Relaxed structures: Fddd TiSi2(010) on P-3m1 SrMg2As2(10-11)

7 cells of TiSi2(010) on 4 of SrMg2As2(10-11), with [001] along [2-1-1-3]; the film is strained by +2.2% and +0.7% in the plane and −0.1% along its normal. The learned potential PET-MAD placed the film on the substrate, for up to three pairs of terminations. DFT then relaxed up to 6 Å on each side of the interface, with the rest of the substrate held and the rest of the film rigid, and the same atoms of each slab alone.

The interface (48 As, 48 Mg, 84 Si, 24 Sr and 42 Ti atoms), relaxed in r2SCAN+rVV10:
246
Lattice="2.201 8.3142 0 -15.4069 8.3142 0 0 0 44.8" pbc="T T F"
Mg -6.604 4.292 6.892
Mg -2.203 4.292 6.892
Mg -13.208 12.606 6.892
Mg -8.806 12.606 6.892
As -8.805 5.594 7.304
As -4.403 5.594 7.304
As -0.001 5.594 7.304
As -11.006 13.909 7.304
Sr -11.007 7.932 7.571
Sr -6.605 7.932 7.571
Sr -2.203 7.932 7.571
Sr -13.208 16.247 7.571
As -2.203 1.861 7.804
As -13.208 10.175 7.804
As -8.806 10.175 7.804
As -4.404 10.175 7.804
Mg -4.403 3.101 8.642
Mg -0.001 3.102 8.642
Mg -11.006 11.416 8.642
Mg -6.604 11.416 8.642
Mg -8.805 6.01 9.95
Mg -4.402 6.01 9.95
Mg -0.001 6.01 9.95
Mg -11.006 14.324 9.95
As -11.007 7.33 10.697
As -6.605 7.331 10.697
As -2.203 7.331 10.697
As -13.208 15.645 10.697
Sr -2.203 1.328 10.971
Sr -13.208 9.642 10.971
Sr -8.806 9.642 10.971
Sr -4.404 9.642 10.971
As -4.403 3.625 11.24
As -0.001 3.625 11.24
As -11.006 11.939 11.24
As -6.604 11.939 11.24
Mg -6.603 4.927 11.961
Mg -2.201 4.927 11.961
Mg -13.206 13.241 11.961
Mg -8.804 13.241 11.961
Mg -11.005 7.78 13.349
Mg -6.603 7.78 13.349
Mg -2.201 7.78 13.349
Mg -13.206 16.094 13.349
As -13.206 9.079 14.109
As -8.804 9.079 14.109
As -4.402 9.079 14.109
As 0 9.079 14.109
Sr -4.402 3.07 14.349
Sr 0 3.07 14.349
Sr -11.005 11.384 14.349
Sr -6.603 11.384 14.349
As -6.603 5.376 14.589
As -2.201 5.376 14.589
As -13.206 13.69 14.589
As -8.804 13.69 14.589
Mg -8.804 6.675 15.349
Mg -4.402 6.675 15.349
Mg 0 6.675 15.349
Mg -11.005 14.989 15.349
Mg -2.201 1.213 16.737
Mg -13.206 9.528 16.737
Mg -8.804 9.528 16.737
Mg -4.402 9.528 16.737
As -4.402 2.513 17.497
As 0 2.513 17.497
As -11.005 10.827 17.497
As -6.603 10.827 17.497
Sr -6.603 4.818 17.737
Sr -2.201 4.818 17.737
Sr -13.206 13.132 17.737
Sr -8.804 13.132 17.737
As -8.804 7.124 17.977
As -4.402 7.124 17.977
As 0 7.124 17.977
As -11.005 15.438 17.977
Mg 0 0.109 18.737
Mg -11.005 8.423 18.737
Mg -6.603 8.423 18.737
Mg -2.201 8.423 18.737
Mg -4.402 2.961 20.125
Mg 0 2.961 20.125
Mg -11.005 11.276 20.125
Mg -6.603 11.276 20.125
As -2.197 4.28 20.825
As -6.599 4.213 20.885
As -8.806 12.567 20.87
As -13.2 12.578 20.954
Sr -8.822 6.529 21.149
Sr -4.423 6.548 21.099
Sr 0.052 6.613 21.056
Sr -11.008 14.89 21.172
As -6.646 8.825 21.344
As -2.178 8.875 21.343
As 0.022 0.597 21.38
As -11.02 8.857 21.373
Mg -4.432 10.059 21.998
Mg -2.186 1.89 22.098
Mg -8.83 10.151 22.073
Mg -13.181 10.198 22.174
Mg -2.091 4.901 23.358
Mg -6.714 4.587 23.496
Mg -8.868 13.029 23.507
Mg -13.256 13.147 23.639
As 0.024 6.338 24.101
As -8.779 5.828 24.332
As -4.422 5.837 24.252
As -10.977 14.402 24.331
Sr -2.211 8.224 24.43
Sr -6.662 8.097 24.507
Sr -10.91 8.241 24.546
Sr -15.359 8.428 24.557
As -4.521 10.29 24.632
As -1.917 2.664 24.686
As -8.966 10.646 24.655
Mg -4.451 3.271 24.922
As -13.161 10.701 24.871
Mg -6.68 11.676 25.44
Mg -11.058 12.13 25.748
Mg -0.437 4.607 25.944
Si -3.892 6.758 26.6
Si -2.949 1.598 26.703
Si -13.477 14.12 26.747
Si -6.404 3.625 26.8
Si -13.339 9.012 26.791
Si -8.632 13.197 26.86
Si -8.491 7.947 26.954
Ti -9.088 10.266 27.245
Ti -10.524 14.955 27.159
Ti -8.032 5.524 27.286
Ti -4.391 9.131 27.258
Ti -13.782 11.458 27.35
Ti -3.256 4.257 27.381
Ti 0.264 7.719 27.35
Si -6.123 7.24 27.805
Si -10.924 8.471 27.82
Si -0.229 1.288 27.856
Si -1.547 6.045 28.001
Si -2.672 10.766 28.201
Si -7.349 11.88 28.264
Si -12.04 13.138 28.287
Si -6.778 9.535 28.409
Si -0.802 3.65 28.482
Si -2.1 8.403 28.492
Si -11.426 10.784 28.481
Si -12.771 15.664 28.597
Si -5.629 4.984 28.683
Si -10.348 6.27 28.682
Ti -2.54 1.923 29.281
Ti 0.898 5.49 29.262
Ti -3.825 6.644 29.277
Ti -13.221 9.088 29.33
Ti -5.076 11.411 29.302
Ti -9.76 12.627 29.309
Ti -8.526 7.863 29.431
Si -4.431 9.024 30.046
Si -3.182 4.287 30.076
Si -7.898 5.49 30.081
Si 0.266 7.852 30.063
Si -9.167 10.235 30.052
Si -13.879 11.431 30.069
Si -10.436 15.012 30.08
Si -0.188 1.322 30.622
Si -1.464 6.074 30.634
Si -6.159 7.248 30.645
Si -10.9 8.469 30.661
Si -2.711 10.827 30.71
Si -7.423 12.022 30.725
Si -12.143 13.217 30.727
Ti -0.828 3.694 31.326
Ti -2.087 8.447 31.349
Ti -6.8 9.624 31.321
Ti -11.52 10.83 31.345
Ti -5.545 4.881 31.375
Ti -10.268 6.084 31.355
Ti -12.78 15.584 31.369
Si -2.559 1.916 32.099
Si 0.9 5.479 32.099
Si -3.817 6.667 32.099
Si -8.533 7.855 32.099
Si -13.249 9.042 32.099
Si -5.074 11.418 32.099
Si -9.791 12.605 32.099
Si -3.188 4.291 32.735
Si -7.904 5.479 32.735
Si 0.271 7.854 32.735
Si -4.446 9.042 32.735
Si -9.162 10.23 32.735
Si -13.879 11.417 32.735
Si -10.42 14.98 32.735
Ti -0.2 1.321 33.442
Ti -1.458 6.072 33.442
Ti -6.174 7.26 33.442
Ti -10.89 8.448 33.442
Ti -2.715 10.823 33.442
Ti -7.432 12.011 33.442
Ti -12.148 13.199 33.442
Si -0.833 3.695 34.19
Si -5.549 4.883 34.19
Si -10.266 6.071 34.19
Si -2.091 8.446 34.19
Si -6.807 9.634 34.19
Si -11.523 10.822 34.19
Si -12.781 15.573 34.19
Si -2.559 1.915 34.715
Si 0.899 5.478 34.715
Si -3.817 6.666 34.715
Si -8.534 7.853 34.715
Si -13.25 9.041 34.715
Si -5.075 11.417 34.715
Si -9.791 12.604 34.715
Ti -3.188 4.292 35.425
Ti -7.904 5.479 35.425
Ti 0.271 7.855 35.425
Ti -4.446 9.042 35.425
Ti -9.162 10.23 35.425
Ti -13.878 11.418 35.425
Ti -10.42 14.981 35.425
Si -0.197 1.322 36.344
Si -1.455 6.073 36.344
Si -6.171 7.26 36.344
Si -10.887 8.448 36.344
Si -2.712 10.824 36.344
Si -7.429 12.011 36.344
Si -12.145 13.199 36.344
Si -0.824 3.701 36.757
Si -5.54 4.888 36.757
Si -10.257 6.076 36.757
Si -2.081 8.452 36.757
Si -6.798 9.639 36.757
Si -11.514 10.827 36.757
Si -12.772 15.578 36.757
Ti -2.55 1.916 37.456
Ti 0.908 5.479 37.456
Ti -3.808 6.667 37.456
Ti -8.525 7.855 37.456
Ti -13.241 9.042 37.456
Ti -5.066 11.418 37.456
Ti -9.782 12.605 37.456
Si -3.179 4.291 38.009
Si -7.896 5.478 38.009
Si 0.279 7.854 38.009
Si -4.437 9.042 38.009
Si -9.154 10.229 38.009
Si -13.87 11.417 38.009
Si -10.411 14.98 38.009

The strained slab of Fddd TiSi2(010) alone (84 Si and 42 Ti atoms), relaxed in r2SCAN+rVV10:
126
Lattice="2.201 8.3142 0 -15.4069 8.3142 0 0 0 25.6" pbc="T T F"
Si -1.816 2.269 7.131
Si 1.11 5.653 7.144
Si -3.435 6.895 7.139
Si -7.658 8.273 7.132
Si -12.203 9.534 7.113
Si -4.804 11.648 7.143
Si -9.562 12.807 7.157
Ti -4.483 9.145 7.748
Ti -3.187 4.382 7.752
Ti -7.912 5.61 7.755
Ti 0.267 7.949 7.77
Ti -9.205 10.32 7.755
Ti -13.882 11.5 7.757
Ti -10.42 15.098 7.767
Si -1.386 6.097 8.348
Si -2.68 10.83 8.343
Si -7.359 12.033 8.281
Si -12.085 13.238 8.295
Si -0.137 1.3 8.519
Si -6.054 7.221 8.494
Si -10.809 8.394 8.585
Si -5.602 4.862 8.85
Si -0.879 3.757 8.915
Si -10.301 6.031 8.871
Si -2.137 8.454 8.882
Si -12.814 15.548 8.875
Si -6.853 9.727 8.955
Si -11.573 10.949 8.99
Ti -2.58 1.924 9.708
Ti -8.548 7.88 9.699
Ti -13.254 9.069 9.679
Ti 0.881 5.481 9.761
Ti -3.84 6.671 9.754
Ti -5.093 11.426 9.757
Ti -9.809 12.62 9.767
Si -3.176 4.306 10.474
Si -7.895 5.507 10.464
Si 0.282 7.874 10.48
Si -4.428 9.068 10.478
Si -9.146 10.264 10.483
Si -13.858 11.444 10.489
Si -10.416 15.01 10.472
Si -1.457 6.092 11.026
Si -2.708 10.839 11.013
Si -7.427 12.034 11.016
Si -12.146 13.223 11.027
Si -0.189 1.341 11.057
Si -6.172 7.288 11.058
Si -10.883 8.476 11.085
Ti -0.832 3.711 11.738
Ti -5.552 4.9 11.73
Ti -10.272 6.088 11.734
Ti -2.088 8.462 11.733
Ti -6.805 9.653 11.744
Ti -12.784 15.591 11.737
Ti -11.521 10.841 11.752
Si -2.559 1.925 12.5
Si 0.9 5.488 12.5
Si -3.817 6.676 12.5
Si -8.533 7.864 12.5
Si -13.25 9.051 12.5
Si -5.075 11.427 12.5
Si -9.791 12.615 12.5
Si -3.188 4.3 13.136
Si -7.905 5.487 13.136
Si 0.27 7.863 13.136
Si -4.446 9.051 13.136
Si -9.162 10.239 13.136
Si -13.879 11.426 13.136
Si -10.42 14.989 13.136
Ti -0.2 1.331 13.843
Ti -1.458 6.081 13.843
Ti -6.174 7.269 13.843
Ti -10.891 8.457 13.843
Ti -2.716 10.832 13.843
Ti -7.432 12.02 13.843
Ti -12.148 13.208 13.843
Si -0.833 3.704 14.591
Si -5.55 4.892 14.591
Si -10.266 6.08 14.591
Si -2.091 8.455 14.591
Si -6.807 9.643 14.591
Si -11.524 10.831 14.591
Si -12.781 15.582 14.591
Si -2.56 1.924 15.116
Si 0.899 5.487 15.116
Si -3.817 6.675 15.116
Si -8.534 7.862 15.116
Si -13.25 9.05 15.116
Si -5.075 11.426 15.116
Si -9.792 12.613 15.116
Ti -3.188 4.301 15.826
Ti -7.904 5.488 15.826
Ti 0.271 7.864 15.826
Ti -4.446 9.051 15.826
Ti -9.162 10.239 15.826
Ti -13.879 11.427 15.826
Ti -10.42 14.99 15.826
Si -0.197 1.331 16.745
Si -1.455 6.082 16.745
Si -6.171 7.269 16.745
Si -10.888 8.457 16.745
Si -2.712 10.833 16.745
Si -7.429 12.02 16.745
Si -12.145 13.208 16.745
Si -0.824 3.71 17.159
Si -5.54 4.897 17.159
Si -10.257 6.085 17.159
Si -2.082 8.461 17.159
Si -6.798 9.648 17.159
Si -11.514 10.836 17.159
Si -12.772 15.587 17.159
Ti -2.551 1.925 17.858
Ti 0.908 5.488 17.858
Ti -3.808 6.676 17.858
Ti -8.525 7.864 17.858
Ti -13.241 9.051 17.858
Ti -5.066 11.427 17.858
Ti -9.783 12.614 17.858
Si -3.18 4.3 18.41
Si -7.896 5.487 18.41
Si 0.279 7.863 18.41
Si -4.437 9.051 18.41
Si -9.154 10.238 18.41
Si -13.87 11.426 18.41
Si -10.412 14.989 18.41
